Relaxed structures from a DFT study of these cases:
- an O vacancy with added 2 F near the interface of amorphous HfO2 on amorphous InGa3Zn2O8
- an O vacancy near the interface of amorphous HfO2 on amorphous InGa3Zn2O8

They can include metastable forms and reference structures, such as a clean host or a free molecule. Learned potentials proposed many of the starting structures, and made any amorphous part.

A periodic cell (F2Ga30Hf40In10O159Zn20, charge +4), relaxed in r2SCAN:
261
Lattice="11 0 0 0 11 0 0 0 25.96" pbc="T T T"
O 6.374 8.339 0.002
Ga 0.878 4.835 0.209
O 0.619 1.319 0.369
Ga 1.825 9.334 0.564
O 4.556 5.72 0.718
O 4.311 10.986 0.654
O 0.537 8.039 0.837
O 3.48 8.454 0.9
Zn 4.759 1.895 0.986
O 10.274 5.828 0.96
In 9.728 2.433 1.089
O 7.654 9.955 1.336
Zn 7.254 0.845 1.724
O 1.853 5.503 1.685
O 7.202 5.866 1.687
Zn 7.091 7.955 1.795
In 9.8 9.807 1.833
O 1.052 10.361 1.937
Ga 1.397 1.294 2.123
Zn 5.727 4.576 2.084
Ga 4.509 9.779 2.098
O 3.156 2.029 2.175
O 6.226 2.614 2.152
Ga 0.538 6.765 2.287
O 8.995 7.795 2.33
O 0.58 3.039 2.377
O 9.309 0.842 2.458
O 8.865 3.708 2.547
Ga 8.904 5.593 2.538
In 3.488 6.768 2.464
Zn 2.646 3.842 2.707
O 5.246 8.084 2.853
O 5.781 0.075 2.985
O 1.735 7.867 3.151
O 4.256 4.905 3.379
O 3.361 10.177 3.487
O 10.591 5.798 3.563
Zn 4.052 1.026 3.707
Zn 7.561 2.84 3.668
Ga 1.515 9.673 3.731
Ga 0.176 4.068 3.899
O 10.287 9.633 3.98
O 1.157 0.762 4.052
O 8.162 6.04 4.286
In 10.064 0.791 4.497
In 9.03 7.953 4.503
Ga 6.732 10.662 4.494
O 1.914 4.263 4.565
Ga 5.432 7.895 4.722
O 7.081 8.898 4.707
O 7.994 1.01 4.923
O 3.463 6.914 4.872
O 10.212 2.969 5.017
O 6.607 3.536 5.149
Ga 3.473 5.071 5.176
O 3.67 1.985 5.269
Ga 7.193 5.195 5.559
O 1.602 9.344 5.589
O 5.867 6.435 5.713
O 5.846 0.274 5.988
In 1.865 1.274 6.001
Ga 2.732 8.04 6.116
Zn 5.025 2.927 6.189
O 4.549 8.707 6.353
O 10.769 0.346 6.543
O 9.692 7.918 6.469
Zn 10.979 9.332 6.65
Ga 7.431 1.177 6.759
Ga 10.379 3.408 6.791
O 4.056 4.55 6.867
Ga 4.691 10.409 7.097
O 1.009 2.683 7.289
O 7.869 5.211 7.302
O 10.463 5.157 7.278
O 2.988 0.058 7.385
Zn 5.594 7.206 7.419
O 6.244 2.345 7.614
O 9.018 2.335 7.571
Ga 9.064 6.629 7.623
O 1.977 7.45 7.688
O 8.246 10.793 7.772
Ga 9.885 0.623 8.201
Zn 0.889 5.877 8.212
O 7.341 7.664 8.233
O 0.315 9.86 8.646
O 5.693 10.462 8.645
In 7.641 3.644 8.711
Ga 4.159 4.684 8.818
Ga 7.391 9.445 8.813
O 4.499 6.673 8.921
Ga 2.128 10.366 8.868
Zn 1.716 2.649 8.99
O 3.739 2.85 9.133
Zn 5.402 1.563 9.186
O 10.123 6.904 9.222
Ga 2.776 7.41 9.424
O 3.383 9.196 9.547
O 5.963 4.635 9.65
O 2.305 5.486 9.555
O 1.884 0.79 9.963
O 9.867 1.069 10.034
Ga 10.644 8.686 9.963
O 7.083 2.073 10.109
O 8.891 9.392 10.08
In 6.297 6.665 10.194
O 8.748 4.203 10.517
O 6.364 8.852 10.459
O 1.255 7.867 10.594
Ga 4.812 9.915 10.579
O 1.127 3.174 10.734
Ga 9.495 5.907 10.717
O 4.773 0.745 10.789
Ga 8.264 0.964 10.986
Zn 0.437 0.416 11.134
In 3.229 2.069 11.202
O 8.12 6.946 11.24
Ga 1.826 4.853 11.369
Zn 7.055 3.445 11.644
O 3.552 4.121 11.57
Ga 7.903 8.882 11.627
O 10.926 5.306 11.69
In 10.215 3.151 11.912
O 5.142 6.654 11.946
O 10.959 9.595 11.888
O 7.628 10.729 12.174
O 4.46 9.416 12.334
O 8.299 2.125 12.496
Ga 1.003 8.04 12.492
Ga 4.746 5.026 12.586
O 10.924 1.342 12.784
O 2.033 6.36 12.79
O 2.698 0.958 12.867
Zn 5.625 8.112 13.142
O 5.978 3.809 13.156
O 1.375 3.754 13.29
O 7.484 8.464 13.363
O 10.527 7.316 13.492
Zn 3.314 10.259 13.517
Zn 10.328 10.472 13.475
O 9.825 4.044 13.858
Hf 0.276 5.43 13.868
O 2.011 8.665 14.016
Hf 7.383 0.782 14.063
Hf 1.475 1.963 14.08
F 7.926 5.763 14.201
O 4.074 5.215 14.332
Zn 8.817 7.557 14.382
Hf 3.101 6.961 14.63
O 8.933 10.756 14.755
O 5.686 1.764 14.868
O 4.897 7.868 14.935
O 0.509 10.949 15.045
Hf 4.966 3.633 15.211
O 6.247 10.381 15.234
O 8.388 2.174 15.314
O 3.111 2.495 15.274
Hf 8.482 4.207 15.401
O 1.589 5.809 15.391
O 3.192 10.582 15.424
F 10.152 5.747 15.721
O 0.545 2.304 15.892
Hf 9.95 1.027 16.094
O 6.558 4.58 16.058
Hf 1.542 9.573 16.111
O 8.037 7.727 16.195
Hf 4.804 0.471 16.26
Hf 6.209 8.654 16.352
O 2.634 7.698 16.59
O 10.913 8.186 16.617
Hf 2.256 2.78 17.121
O 4.321 3.62 17.166
Hf 0.819 6.521 17.152
O 0.79 4.269 17.402
O 8.765 4.487 17.356
O 4.815 9.684 17.503
O 10.046 10.5 17.475
O 5.499 7.147 17.63
O 6.108 1.173 17.682
O 3.547 1.344 17.794
Hf 6.949 5.678 17.844
Hf 9.105 8.581 17.778
O 9.615 1.978 17.878
O 7.4 9.632 17.948
O 2.104 9.971 17.938
O 2.045 4.796 18.021
Hf 3.672 8.095 18.399
O 1.181 1.691 18.588
O 8.241 6.923 18.742
Hf 5.25 2.726 18.816
Hf 10.132 3.733 18.83
O 10.769 5.853 18.858
O 1.656 7.526 18.972
Hf 10.225 0.534 19.217
O 6.072 4.62 19.192
Hf 6.615 0.026 19.344
Hf 2.717 0.381 19.392
O 10.151 8.45 19.54
O 3.743 6.308 19.592
O 7.016 2.081 19.847
O 4.715 0.934 20.013
O 8.78 4.545 20.026
O 3.469 9.382 20.036
Hf 1.734 5.688 20.052
O 8.535 10.816 20.132
O 0.812 10.772 20.246
O 0.746 3.936 20.28
O 4.187 3.409 20.418
Hf 9.454 6.48 20.416
O 9.9 2.172 20.451
Hf 0.886 8.786 20.582
O 6.259 9.794 20.988
O 2.402 1.606 21.147
Hf 4.698 5.282 21.168
Hf 7.726 3.256 21.303
O 0.4 6.786 21.309
O 8.135 7.686 21.351
Hf 0.605 2.321 21.548
O 6.629 4.896 21.84
O 2.666 5.599 21.812
Hf 8.198 9.627 21.847
O 5.32 7.161 21.94
Hf 4.451 9.043 21.874
Hf 4.242 2.001 22.029
O 10.354 9.437 21.991
O 2.327 8.438 22.102
O 9.094 5.538 22.337
O 6.269 2.17 22.495
O 4.245 10.956 22.519
O 4.264 3.978 22.893
Hf 7.245 6.63 22.891
O 8.734 2.781 22.989
O 0.506 3.498 23.129
Hf 1.672 6.801 23.148
O 0.459 0.943 23.223
O 7.254 8.673 23.497
O 8.732 10.749 23.519
Hf 10.737 10.162 23.81
Hf 9.651 4.395 23.906
O 3.193 1.709 24.03
O 0.376 8.209 24.023
O 4.323 8.903 24.015
Hf 7.11 2.177 24.403
O 5.83 5.954 24.428
O 3.137 6.368 24.437
O 0.333 5.791 24.522
O 8.562 6.442 24.625
Hf 3.931 10.848 24.559
O 6.082 0.285 24.651
Hf 1.284 2.189 24.671
Hf 4.16 4.465 24.799
O 1.919 10.274 24.953
O 8.042 3.881 25.109
Hf 7.517 9.953 25.134
O 5.431 2.984 25.398
Hf 10.197 7.338 25.417
Hf 4.677 7.442 25.369
O 10.687 3.49 25.531
O 2.348 3.823 25.482
O 9.609 9.396 25.545
Zn 7.223 5.472 25.789
O 8.181 1.219 25.916

A periodic cell (F2Ga30Hf40In10O159Zn20), relaxed in r2SCAN:
261
Lattice="11 0 0 0 11 0 0 0 25.96" pbc="T T T"
O 6.354 8.356 0.003
Ga 0.919 4.821 0.207
O 0.659 1.309 0.366
Ga 1.847 9.334 0.557
O 4.307 10.986 0.66
O 4.55 5.729 0.757
O 0.606 8 0.801
O 3.495 8.453 0.914
Zn 4.786 1.885 0.995
O 10.307 5.813 0.956
In 9.738 2.449 1.079
O 7.712 9.951 1.337
Zn 7.298 0.853 1.717
O 1.864 5.492 1.7
O 7.209 5.867 1.713
Zn 7.106 7.965 1.8
In 9.799 9.822 1.833
O 1.048 10.348 1.933
Ga 1.412 1.295 2.117
O 6.235 2.631 2.147
Zn 5.723 4.583 2.094
Ga 4.518 9.781 2.099
O 3.171 2.024 2.183
Ga 0.532 6.763 2.277
O 9.072 7.779 2.341
O 0.598 3.035 2.368
O 9.348 0.873 2.464
Ga 8.916 5.614 2.546
In 3.487 6.772 2.472
O 8.91 3.726 2.564
Zn 2.662 3.835 2.72
O 5.246 8.09 2.872
O 5.778 0.073 2.978
O 1.721 7.865 3.159
O 4.252 4.917 3.403
O 3.356 10.174 3.485
Zn 7.554 2.882 3.641
O 10.606 5.798 3.571
Zn 4.061 1.021 3.721
Ga 1.514 9.677 3.729
Ga 0.17 4.065 3.874
O 1.172 0.776 4.05
O 10.289 9.667 3.991
O 8.18 6.071 4.3
In 10.076 0.821 4.498
In 9.054 7.975 4.498
Ga 6.748 10.686 4.473
O 1.9 4.252 4.575
Ga 5.441 7.933 4.728
O 7.101 8.923 4.701
O 8.005 1.029 4.925
O 3.448 6.919 4.891
O 10.232 2.985 5.032
O 6.595 3.592 5.108
Ga 3.448 5.075 5.181
O 3.685 2.01 5.269
Ga 7.192 5.23 5.556
O 1.589 9.349 5.583
O 5.884 6.487 5.727
O 5.847 0.289 5.959
In 1.873 1.341 5.995
Ga 2.723 8.056 6.119
Zn 5.035 2.969 6.194
O 4.537 8.742 6.337
O 10.786 0.385 6.545
O 9.69 7.962 6.478
Zn 10.984 9.376 6.669
Ga 7.427 1.184 6.756
Ga 10.393 3.454 6.8
O 4.058 4.595 6.867
Ga 4.681 10.449 7.081
O 1.014 2.723 7.306
O 10.463 5.208 7.278
O 7.875 5.255 7.295
O 2.969 0.082 7.375
Zn 5.574 7.243 7.429
O 6.282 2.378 7.581
O 9.05 2.373 7.584
Ga 9.047 6.682 7.636
O 1.952 7.51 7.696
O 8.272 10.826 7.772
Ga 9.902 0.67 8.214
O 7.324 7.721 8.241
Zn 0.847 5.944 8.26
O 5.71 10.499 8.589
In 7.635 3.671 8.698
O 0.3 9.928 8.663
Ga 4.151 4.717 8.841
Ga 7.355 9.51 8.827
O 4.464 6.719 8.919
Ga 2.127 10.422 8.885
Zn 1.726 2.705 9.01
O 3.721 2.899 9.094
Zn 5.414 1.576 9.173
O 10.111 6.965 9.233
Ga 2.752 7.466 9.434
O 3.385 9.248 9.546
O 5.969 4.707 9.586
O 2.255 5.559 9.574
O 1.914 0.838 9.998
Ga 10.617 8.771 10.005
O 9.892 1.111 10.057
O 7.106 2.129 10.109
O 8.849 9.468 10.11
In 6.283 6.727 10.183
O 8.743 4.258 10.488
O 6.309 8.927 10.472
O 1.241 7.943 10.584
O 1.115 3.237 10.742
Ga 9.456 5.955 10.726
Ga 4.749 9.97 10.678
O 4.755 0.784 10.787
Ga 8.274 1.04 10.999
Zn 0.466 0.506 11.172
In 3.287 2.148 11.207
O 8.098 7.021 11.203
O 3.624 4.225 11.427
Ga 1.849 4.918 11.412
Zn 7.139 3.516 11.622
Ga 7.831 8.964 11.65
O 10.848 5.326 11.738
O 5.158 6.702 11.929
O 10.976 9.674 11.851
In 10.282 3.161 11.981
O 7.544 10.843 12.171
O 4.32 9.457 12.384
O 8.415 2.214 12.504
Ga 4.776 5.065 12.538
Ga 1.06 8.142 12.505
O 2.029 6.474 12.747
O 0.107 1.366 12.879
O 2.852 1.265 13.043
O 5.985 3.806 13.078
O 1.56 4.02 13.167
Zn 5.556 8.181 13.164
O 7.436 8.493 13.351
O 10.57 7.47 13.494
Zn 10.342 10.49 13.472
Zn 3.304 10.431 13.603
Hf 0.202 5.536 13.847
F 8.732 5.539 13.786
Hf 7.327 0.834 14.088
Hf 1.576 2.324 14.129
O 2.07 8.715 14.055
O 10.332 3.712 14.183
O 4.157 5.301 14.286
Zn 8.795 7.584 14.294
Hf 3.12 6.995 14.631
O 8.849 10.767 14.683
O 5.604 1.829 14.911
O 4.894 7.931 14.965
O 0.284 10.531 15.141
Hf 5.147 3.776 15.192
O 8.385 2.154 15.349
O 1.575 5.801 15.296
O 6.203 10.457 15.269
O 3.085 2.993 15.492
Hf 8.723 4.146 15.487
O 3.115 10.72 15.503
O 6.867 4.904 15.612
F 10.085 5.852 15.767
O 0.716 1.885 15.919
Hf 9.954 0.862 16.09
O 8.07 7.809 16.084
Hf 1.53 9.432 16.169
Hf 4.758 0.527 16.33
Hf 6.245 8.685 16.365
O 2.705 7.628 16.602
O 0.018 8.02 16.79
O 0.222 4.081 17.086
Hf 1.957 2.967 17.247
O 5.248 3.885 17.194
Hf 0.887 6.187 17.18
O 8.543 4.324 17.472
O 10.003 10.385 17.519
O 5.516 7.138 17.574
O 4.839 9.726 17.564
O 6.115 1.128 17.722
Hf 6.806 5.511 17.788
Hf 9.156 8.42 17.759
O 3.565 1.682 17.861
O 9.592 1.847 17.866
O 7.426 9.536 17.98
O 2.135 10.014 17.95
O 2.357 4.863 18.076
Hf 3.711 8.064 18.419
O 1.102 1.717 18.693
O 8.232 6.773 18.657
Hf 10.12 3.653 18.768
Hf 5.319 2.731 18.875
O 10.802 5.755 18.888
O 1.722 7.46 19.005
Hf 10.205 0.451 19.238
Hf 6.599 10.938 19.326
Hf 2.727 0.421 19.363
O 6.139 4.667 19.457
O 10.158 8.36 19.562
O 3.925 6.467 19.723
O 7.021 2.038 19.863
O 4.716 0.888 20.023
Hf 1.86 5.588 19.981
O 3.45 9.39 20.049
O 8.85 4.481 20.11
O 8.505 10.768 20.149
O 0.833 10.708 20.226
O 0.78 3.889 20.285
O 4.193 3.398 20.448
Hf 9.483 6.421 20.402
O 9.89 2.089 20.474
Hf 0.95 8.705 20.533
O 6.251 9.72 20.986
O 2.418 1.552 21.163
Hf 4.818 5.275 21.179
Hf 7.747 3.226 21.299
O 0.45 6.727 21.29
O 8.131 7.632 21.335
Hf 0.615 2.296 21.509
O 2.732 5.549 21.786
Hf 8.214 9.573 21.844
Hf 4.45 8.995 21.865
Hf 4.266 1.968 22.026
O 6.701 4.849 21.991
O 5.378 7.134 22.043
O 10.352 9.404 21.971
O 2.35 8.394 22.106
O 9.176 5.576 22.389
O 6.287 2.11 22.506
O 4.275 10.913 22.524
O 4.308 3.935 22.916
Hf 7.301 6.617 22.936
O 8.752 2.771 22.994
O 0.519 3.461 23.12
Hf 1.694 6.736 23.092
O 0.479 0.914 23.223
O 7.313 8.648 23.522
O 8.752 10.724 23.511
Hf 10.747 10.131 23.772
Hf 9.69 4.371 23.904
O 3.216 1.678 24.024
O 0.399 8.174 23.985
O 4.327 8.88 24.021
Hf 7.14 2.167 24.409
O 3.164 6.334 24.419
O 0.373 5.762 24.521
O 5.858 5.925 24.49
Hf 3.965 10.821 24.556
O 6.109 0.268 24.677
Hf 1.309 2.162 24.655
O 8.586 6.434 24.678
Hf 4.193 4.454 24.791
O 1.947 10.26 24.947
O 8.086 3.864 25.126
Hf 7.551 9.94 25.161
O 5.462 2.971 25.408
Hf 10.246 7.326 25.401
Hf 4.694 7.424 25.374
O 10.729 3.476 25.531
O 2.381 3.797 25.482
O 9.656 9.377 25.537
Zn 7.262 5.442 25.825
O 8.236 1.224 25.888

A periodic cell (F2Ga30Hf40In10O159Zn20), relaxed in r2SCAN:
261
Lattice="11 0 0 0 11 0 0 0 25.96" pbc="T T T"
O 6.239 8.431 0.022
Ga 0.862 4.832 0.18
O 0.637 1.333 0.389
Ga 1.794 9.364 0.559
O 4.282 10.986 0.663
O 4.508 5.731 0.753
O 10.272 5.831 0.943
O 0.445 8.123 0.873
O 3.421 8.453 0.919
Zn 4.785 1.882 0.985
In 9.75 2.436 1.089
O 7.715 9.967 1.301
Zn 7.298 0.853 1.691
O 1.822 5.517 1.663
O 7.172 5.845 1.7
Zn 7.071 7.967 1.766
In 9.8 9.792 1.811
O 1.071 10.383 1.958
Ga 1.417 1.297 2.136
O 6.232 2.619 2.135
Zn 5.701 4.567 2.079
Ga 4.499 9.768 2.091
O 3.17 2.029 2.178
Ga 0.506 6.778 2.268
O 8.996 7.769 2.341
O 0.6 3.041 2.377
O 9.353 0.852 2.457
Ga 8.884 5.62 2.529
In 3.463 6.758 2.473
O 8.915 3.728 2.557
Zn 2.623 3.84 2.7
O 5.226 8.071 2.86
O 5.776 0.055 2.961
O 1.714 7.854 3.154
O 4.23 4.888 3.384
O 3.363 10.16 3.5
Zn 7.561 2.865 3.617
O 10.584 5.809 3.559
Zn 4.062 1.01 3.708
Ga 1.521 9.661 3.739
Ga 0.144 4.073 3.875
O 10.305 9.634 3.972
O 1.18 0.767 4.076
O 8.166 6.048 4.292
Ga 6.746 10.651 4.449
In 10.087 0.788 4.489
In 9.049 7.952 4.492
O 1.877 4.263 4.569
Ga 5.441 7.882 4.715
O 7.091 8.889 4.701
O 8.017 0.98 4.913
O 3.455 6.884 4.879
O 10.236 2.964 5.029
O 6.607 3.553 5.094
O 3.676 2.006 5.249
Ga 3.447 5.038 5.167
Ga 7.202 5.19 5.549
O 1.615 9.305 5.596
O 5.876 6.431 5.72
O 5.848 0.261 5.939
In 1.895 1.303 6.017
Ga 2.742 8.005 6.13
Zn 5.058 2.915 6.159
O 4.556 8.689 6.335
O 10.813 0.333 6.541
O 9.728 7.907 6.455
Ga 7.439 1.132 6.737
Zn 0.009 9.321 6.677
Ga 10.416 3.414 6.798
O 4.056 4.529 6.848
Ga 4.72 10.391 7.072
O 1.021 2.668 7.343
O 7.922 5.193 7.271
O 10.513 5.159 7.294
O 3.021 0.05 7.375
Zn 5.639 7.226 7.421
O 6.292 2.331 7.562
O 9.059 2.325 7.551
Ga 9.098 6.627 7.621
O 2.017 7.405 7.71
O 8.296 10.77 7.746
Ga 9.913 0.643 8.171
O 7.396 7.651 8.2
Zn 0.906 5.869 8.296
O 0.393 9.816 8.649
O 5.763 10.408 8.57
In 7.665 3.622 8.676
Ga 4.178 4.672 8.779
Ga 7.425 9.425 8.801
O 4.519 6.666 8.892
Ga 2.18 10.374 8.877
Zn 5.458 1.517 9.146
Zn 1.714 2.706 9.063
O 3.732 2.881 9.161
O 10.186 6.907 9.219
Ga 2.82 7.394 9.45
O 3.424 9.188 9.543
O 5.973 4.626 9.582
O 2.347 5.459 9.626
O 1.94 0.808 9.965
O 9.922 1.005 9.998
Ga 10.71 8.702 10.007
O 7.145 2.07 10.074
O 8.921 9.352 10.088
In 6.278 6.628 10.216
O 8.824 4.185 10.435
O 6.378 8.824 10.432
O 1.32 7.816 10.614
Ga 4.828 9.879 10.641
O 4.835 0.694 10.745
Ga 9.516 5.879 10.678
O 1.083 3.185 10.811
Ga 8.317 0.965 10.948
Zn 0.483 0.504 11.14
In 3.342 2.008 11.184
O 8.117 6.89 11.172
Ga 1.825 4.834 11.462
Zn 7.219 3.481 11.576
Ga 7.893 8.835 11.613
O 3.513 4.009 11.772
O 10.896 5.357 11.766
O 0.096 9.608 11.815
O 5.038 6.632 11.901
In 10.261 3.17 12.141
O 7.672 10.725 12.149
O 4.454 9.349 12.345
O 8.414 2.118 12.431
Ga 1.139 8.05 12.51
Ga 4.763 5.003 12.604
O 2.049 6.309 12.834
O 2.855 0.967 12.921
O 0.064 1.297 12.871
O 6.278 4.106 13.054
Zn 5.608 8.042 13.187
O 7.48 8.34 13.3
O 1.213 3.79 13.388
Zn 10.417 10.44 13.408
O 10.572 7.495 13.536
Zn 3.426 10.213 13.609
Hf 0.16 5.574 13.918
Hf 7.465 0.702 14.044
O 9.642 4.271 13.965
Hf 1.688 2.035 14.1
O 2.157 8.578 14.053
O 4.307 5.196 14.434
Zn 8.94 8.069 14.472
O 5.745 1.926 14.596
Hf 3.193 6.862 14.718
O 8.934 10.423 14.684
O 8.839 1.918 15.006
O 4.904 7.93 14.992
O 0.506 10.575 15.038
Hf 5.76 3.923 15.178
O 6.175 10.566 15.288
O 1.575 5.723 15.372
O 3.169 2.522 15.476
O 3.291 10.574 15.507
O 7.284 5.139 15.691
O 0.633 1.97 15.813
F 10.01 5.942 15.772
Hf 8.957 3.865 15.895
Hf 10.057 0.703 16.034
Hf 4.644 0.929 16.061
O 8.012 7.93 16.134
Hf 1.615 9.377 16.161
F 7.226 2.836 16.355
Hf 6.178 8.82 16.447
O 2.739 7.593 16.639
O 0.027 8.046 16.751
O 0.006 4.079 16.979
O 5.209 4.064 17.135
Hf 1.885 2.965 17.163
Hf 0.801 6.201 17.199
O 10.069 10.329 17.518
O 5.873 1.135 17.631
O 5.521 7.157 17.591
O 9.569 1.859 17.735
O 8.566 4.399 17.809
Hf 6.855 5.585 17.841
Hf 9.132 8.451 17.784
O 3.47 1.807 17.883
O 7.468 9.638 17.948
O 4.917 9.659 17.91
O 2.106 10.091 17.895
O 2.214 4.807 18.055
Hf 3.734 8.02 18.466
O 1.032 1.822 18.622
O 8.223 6.847 18.733
Hf 5.249 2.809 18.801
Hf 10.148 3.659 18.888
O 10.793 5.726 18.936
O 1.696 7.452 19.002
Hf 10.075 0.462 19.195
Hf 6.413 10.916 19.227
Hf 2.669 0.474 19.321
O 6.197 4.641 19.506
O 10.174 8.366 19.566
O 3.896 6.399 19.702
O 6.923 2.038 19.753
O 4.614 0.917 20.007
Hf 1.831 5.581 19.998
O 3.259 9.39 20.092
O 8.399 10.789 20.101
O 0.738 10.775 20.167
O 8.95 4.511 20.332
O 9.855 2.094 20.407
O 4.163 3.436 20.429
O 0.778 3.881 20.373
Hf 9.479 6.492 20.486
Hf 0.974 8.758 20.519
O 6.144 9.735 20.925
O 2.362 1.552 21.148
Hf 7.592 3.271 21.206
Hf 4.782 5.292 21.23
O 0.443 6.757 21.293
O 8.066 7.683 21.341
Hf 0.553 2.229 21.514
O 2.707 5.598 21.803
Hf 8.114 9.632 21.8
Hf 4.378 9.031 21.878
O 10.285 9.427 21.948
Hf 4.211 1.984 21.997
O 6.674 4.908 22.029
O 5.299 7.171 22.03
O 2.283 8.442 22.159
O 6.229 2.134 22.466
O 4.249 10.946 22.531
O 9.16 5.775 22.558
O 8.704 2.794 22.864
O 4.264 3.951 22.914
Hf 7.241 6.7 22.986
O 0.509 3.432 23.108
Hf 1.638 6.77 23.108
O 0.428 0.914 23.23
O 7.138 8.749 23.463
O 8.676 10.758 23.475
Hf 10.669 10.133 23.748
Hf 9.699 4.306 23.799
O 3.183 1.698 24.019
O 0.362 8.201 24.009
O 4.251 8.904 24.024
Hf 7.11 2.213 24.368
O 3.089 6.344 24.444
O 0.298 5.775 24.508
O 5.78 5.963 24.484
Hf 3.935 10.847 24.565
O 6.08 0.324 24.688
Hf 1.286 2.148 24.666
Hf 4.145 4.472 24.798
O 8.387 6.755 24.809
O 8.039 3.971 24.969
O 1.918 10.308 24.962
Hf 7.497 9.951 25.133
O 5.442 3.005 25.401
Hf 10.178 7.342 25.398
Hf 4.618 7.448 25.379
O 10.671 3.481 25.504
O 2.33 3.803 25.475
O 9.601 9.428 25.489
Zn 7.225 5.482 25.801
O 8.214 1.328 25.869
